Relaxed structures from a DFT study of Ti(OEt)4 adsorbed on bare C54-TiSi2(001)

They can include metastable forms and reference structures, such as a clean host or a free molecule. Learned potentials proposed many of the starting structures, and made any amorphous part.

A slab (8 C, 20 H, 4 O, 64 Si and 33 Ti atoms), relaxed in optB88-vdW with the first 48 atoms held:
129
Lattice="12.6778 0 0 -1.7814 12.6219 0 0 0 30.312" pbc="T T F"
Si 5.014 0.257 5.052
Ti 2.265 0.789 5.052
Si 12.195 1.321 5.052
Si 9.545 1.835 5.052
Ti 6.797 2.366 5.052
Si 4.05 2.899 5.052
Si 1.398 3.412 5.052
Ti 11.329 3.945 5.052
Si 8.581 4.476 5.052
Si 5.93 4.99 5.052
Ti 3.183 5.522 5.052
Si 0.434 6.054 5.052
Si 10.462 6.568 5.052
Ti 7.714 7.1 5.052
Si 4.966 7.632 5.052
Si 2.316 8.146 5.052
Ti -0.433 8.677 5.052
Si 9.498 9.21 5.052
Si 6.847 9.723 5.052
Ti 4.099 10.256 5.052
Si 1.351 10.787 5.052
Si -1.299 11.3 5.052
Ti 8.631 11.833 5.052
Si 5.883 12.365 5.052
Ti 0 0 7.201
Si 9.93 0.532 7.201
Si 7.279 1.046 7.201
Ti 4.532 1.578 7.201
Si 1.783 2.11 7.201
Si 11.811 2.623 7.201
Ti 9.063 3.156 7.201
Si 6.315 3.688 7.201
Si 3.665 4.201 7.201
Ti 0.916 4.733 7.201
Si 10.847 5.265 7.201
Si 8.196 5.779 7.201
Ti 5.448 6.311 7.201
Si 2.701 6.843 7.201
Si 0.049 7.357 7.201
Ti 9.98 7.889 7.201
Si 7.231 8.421 7.201
Si 4.581 8.934 7.201
Ti 1.834 9.466 7.201
Si -0.914 9.999 7.201
Si 9.113 10.512 7.201
Ti 6.364 11.045 7.201
Si 3.617 11.576 7.201
Si 0.966 12.089 7.201
Si 0.909 1.059 9.343
Si 8.159 2.088 9.345
Si 9.975 4.229 9.345
Ti 11.778 6.313 9.333
Si 6.356 7.375 9.347
Si 0.924 8.405 9.348
Ti 8.181 9.466 9.331
Si 9.98 11.548 9.344
Ti 4.568 12.614 9.349
Si 3.603 0.555 9.428
Ti 10.873 1.578 9.442
Si 5.457 2.599 9.428
Ti 2.713 3.164 9.353
Si -0.024 3.743 9.377
Ti 7.274 4.731 9.413
Si 4.545 5.222 9.388
Si 1.862 5.748 9.353
Si 9.036 6.894 9.374
Ti 3.64 7.887 9.43
Si 10.924 8.885 9.375
Si 5.421 10.034 9.357
Si 2.736 10.555 9.382
Ti 0.008 11.045 9.411
Si 7.305 12.037 9.386
Si 11.369 0.016 11.503
Ti 8.696 0.771 11.504
Si 5.951 1.239 11.531
Si 3.123 1.894 11.524
Ti 0.353 2.378 11.481
Si 10.373 3.144 11.505
Si 7.823 3.232 11.451
Si 2.139 4.505 11.469
Ti 9.475 5.585 11.463
Si 6.784 6.268 11.478
Si 4.186 6.399 11.513
Ti 1.455 7.081 11.473
Ti 5.829 8.701 11.475
Si 3.091 9.381 11.501
Si 0.484 9.508 11.49
Ti 10.49 10.198 11.467
Si 5.108 11.277 11.474
Si -0.541 12.539 11.457
Si -0.448 5.115 11.591
Si 11.406 7.474 11.61
Si 8.563 8.297 11.604
Si 7.731 10.652 11.587
Ti 5.013 3.877 11.674
Ti 2.26 11.895 11.68
H 8.279 0.001 13.633
H 0.932 1.78 13.551
O 5.077 3.598 13.606
O 2.16 12.208 13.614
Ti 4.608 1.548 13.771
H 8.557 1.779 13.958
H 7.286 5.07 14.235
H 0.784 10.793 14.227
H 0.004 3.139 14.343
H 2.34 3.836 14.261
C 8.45 0.779 14.405
C 0.771 2.365 14.482
H 4.822 5.42 14.54
C 1.531 11.468 14.675
O 6.059 1.156 14.823
O 3.15 2.027 14.837
C 5.279 4.44 14.752
H 3.105 9.99 14.798
H 9.387 0.525 14.918
C 2.109 2.969 14.907
C 6.756 4.596 15.073
H 0.403 1.63 15.209
H 7.214 3.621 15.269
H 1.005 12.191 15.316
C 7.272 0.749 15.384
C 2.565 10.679 15.46
H 4.745 3.986 15.599
H 5.383 12.346 15.782
H 2.03 3.343 15.943
H 3.287 11.354 15.932
H 6.882 5.229 15.961
H 7.506 1.405 16.242
H 2.071 10.092 16.245

The free adsorbate (8 C, 20 H, 4 O and 1 Ti atoms), relaxed in rev-vdW-DF2:
33
pbc="F F F"
Ti -0.067 -0.074 -0.328
C -0.978 -3.578 -0.703
C -1.675 -2.447 -1.445
O -1.387 -1.185 -0.882
H 0.114 -3.451 -0.741
H -1.29 -3.596 0.351
H -1.233 -4.547 -1.157
H -1.375 -2.447 -2.509
H -2.771 -2.589 -1.414
C -0.91 2.958 -2.223
C -0.183 1.729 -2.751
O 0.431 0.999 -1.708
H -1.355 3.527 -3.052
H -0.213 3.616 -1.684
H -1.715 2.665 -1.533
H -0.889 1.074 -3.295
H 0.605 2.03 -3.465
C 1.272 -1.809 2.497
C 2.13 -1.569 1.263
O 1.401 -0.985 0.208
H 0.442 -2.492 2.265
H 0.847 -0.864 2.864
H 1.875 -2.257 3.3
H 2.981 -0.907 1.51
H 2.556 -2.523 0.901
C 0.917 2.567 1.771
C -0.551 2.171 1.691
O -0.74 0.948 1.014
H 1.497 1.802 2.307
H 1.028 3.522 2.305
H 1.342 2.682 0.763
H -0.977 2.07 2.706
H -1.13 2.959 1.172

The free adsorbate (8 C, 20 H, 4 O and 1 Ti atoms), relaxed in vdW-DF2:
33
pbc="F F F"
Ti -0.08 -0.021 -0.383
C -1.059 -3.593 -0.608
C -1.768 -2.47 -1.372
O -1.43 -1.173 -0.857
H 0.025 -3.494 -0.693
H -1.329 -3.565 0.45
H -1.353 -4.565 -1.015
H -1.504 -2.505 -2.435
H -2.854 -2.58 -1.292
C -0.963 3.015 -2.48
C -0.316 1.696 -2.916
O 0.351 1.054 -1.817
H -1.437 3.504 -3.335
H -0.211 3.691 -2.067
H -1.726 2.837 -1.718
H -1.074 1.017 -3.324
H 0.432 1.876 -3.694
C 1.413 -1.955 2.355
C 2.256 -1.338 1.233
O 1.449 -0.897 0.132
H 0.861 -2.823 1.989
H 0.697 -1.226 2.743
H 2.059 -2.277 3.176
H 2.826 -0.482 1.61
H 2.971 -2.071 0.844
C 0.909 2.34 2.31
C -0.445 2.316 1.591
O -0.702 1.037 0.991
H 0.945 1.571 3.084
H 1.069 3.313 2.782
H 1.723 2.162 1.604
H -1.257 2.516 2.298
H -0.476 3.089 0.814

The free adsorbate (8 C, 20 H, 4 O and 1 Ti atoms), relaxed in optB88-vdW:
33
pbc="F F F"
Ti -0.065 -0.074 -0.341
C -0.961 -3.572 -0.695
C -1.658 -2.457 -1.461
O -1.385 -1.184 -0.906
H 0.127 -3.436 -0.719
H -1.287 -3.579 0.351
H -1.201 -4.546 -1.14
H -1.343 -2.464 -2.517
H -2.749 -2.604 -1.442
C -0.943 2.95 -2.177
C -0.194 1.748 -2.739
O 0.445 1.009 -1.714
H -1.406 3.526 -2.988
H -0.256 3.608 -1.633
H -1.732 2.625 -1.489
H -0.888 1.091 -3.288
H 0.58 2.078 -3.449
C 1.21 -1.807 2.494
C 2.112 -1.533 1.298
O 1.402 -0.984 0.206
H 0.425 -2.524 2.228
H 0.73 -0.883 2.835
H 1.794 -2.225 3.323
H 2.918 -0.835 1.577
H 2.591 -2.466 0.959
C 0.967 2.529 1.712
C -0.512 2.167 1.675
O -0.747 0.943 1.003
H 1.542 1.754 2.234
H 1.115 3.48 2.239
H 1.365 2.63 0.696
H -0.91 2.073 2.697
H -1.085 2.962 1.171

A slab (64 Si and 32 Ti atoms), relaxed in vdW-DF2 with the first 48 atoms held:
96
Lattice="12.8861 0 0 -1.8106 12.8293 0 0 0 30.81" pbc="T T F"
Si 5.096 0.261 5.135
Ti 2.303 0.802 5.135
Si 12.396 1.342 5.135
Si 9.702 1.865 5.135
Ti 6.909 2.405 5.135
Si 4.116 2.946 5.135
Si 1.421 3.468 5.135
Ti 11.515 4.009 5.135
Si 8.722 4.55 5.135
Si 6.028 5.072 5.135
Ti 3.235 5.613 5.135
Si 0.442 6.154 5.135
Si 10.634 6.676 5.135
Ti 7.841 7.217 5.135
Si 5.048 7.757 5.135
Si 2.354 8.28 5.135
Ti -0.44 8.82 5.135
Si 9.654 9.361 5.135
Si 6.959 9.883 5.135
Ti 4.166 10.424 5.135
Si 1.373 10.964 5.135
Si -1.321 11.486 5.135
Ti 8.773 12.027 5.135
Si 5.979 12.568 5.135
Ti 0 0 7.319
Si 10.093 0.541 7.319
Si 7.399 1.063 7.319
Ti 4.606 1.604 7.319
Si 1.813 2.144 7.319
Si 12.005 2.666 7.319
Ti 9.212 3.207 7.319
Si 6.419 3.749 7.319
Si 3.725 4.27 7.319
Ti 0.931 4.811 7.319
Si 11.025 5.352 7.319
Si 8.331 5.873 7.319
Ti 5.538 6.415 7.319
Si 2.745 6.956 7.319
Si 0.05 7.478 7.319
Ti 10.144 8.019 7.319
Si 7.35 8.559 7.319
Si 4.656 9.081 7.319
Ti 1.864 9.622 7.319
Si -0.929 10.163 7.319
Si 9.262 10.685 7.319
Ti 6.469 11.226 7.319
Si 3.677 11.766 7.319
Si 0.982 12.288 7.319
Si 3.7 0.547 9.479
Si 0.941 1.013 9.494
Si 8.271 2.193 9.494
Si 5.511 2.659 9.479
Ti 2.778 3.22 9.531
Si -0.046 3.804 9.539
Si 10.235 4.193 9.506
Ti 7.373 4.816 9.517
Si 1.861 5.873 9.461
Si 9.337 6.913 9.498
Si 6.405 7.49 9.474
Si 0.997 8.547 9.475
Si 10.951 9.125 9.498
Si 5.539 10.164 9.461
Ti 0.029 11.221 9.517
Si 10.052 11.844 9.506
Si 7.446 12.233 9.538
Ti 4.623 12.816 9.532
Ti 11.049 1.604 9.563
Si 4.659 5.414 9.556
Ti -0.895 6.429 9.628
Ti 3.701 8.019 9.577
Ti 8.297 9.608 9.628
Si 2.742 10.624 9.555
Si 7.849 7.092 11.394
Si -0.449 8.944 11.396
Ti 8.561 0.781 11.558
Si 5.904 1.464 11.629
Si 3.307 1.741 11.628
Ti 0.651 2.426 11.557
Ti 4.978 3.935 11.61
Si 2.436 4.849 11.61
Ti 9.813 5.501 11.628
Ti 1.47 7.213 11.617
Ti 5.932 8.823 11.615
Ti 10.472 10.536 11.629
Si 4.966 11.188 11.611
Ti 2.423 12.102 11.611
Si 7.68 3.391 11.665
Si 4.461 6.532 11.747
Si 2.94 9.506 11.745
Si -0.282 12.645 11.666
Si 11.981 0.299 11.768
Si 10.113 2.91 11.77
Si -0.031 4.903 11.881
Si 7.434 11.133 11.879
Si 11.826 6.874 12.564
Si 8.459 9.161 12.567
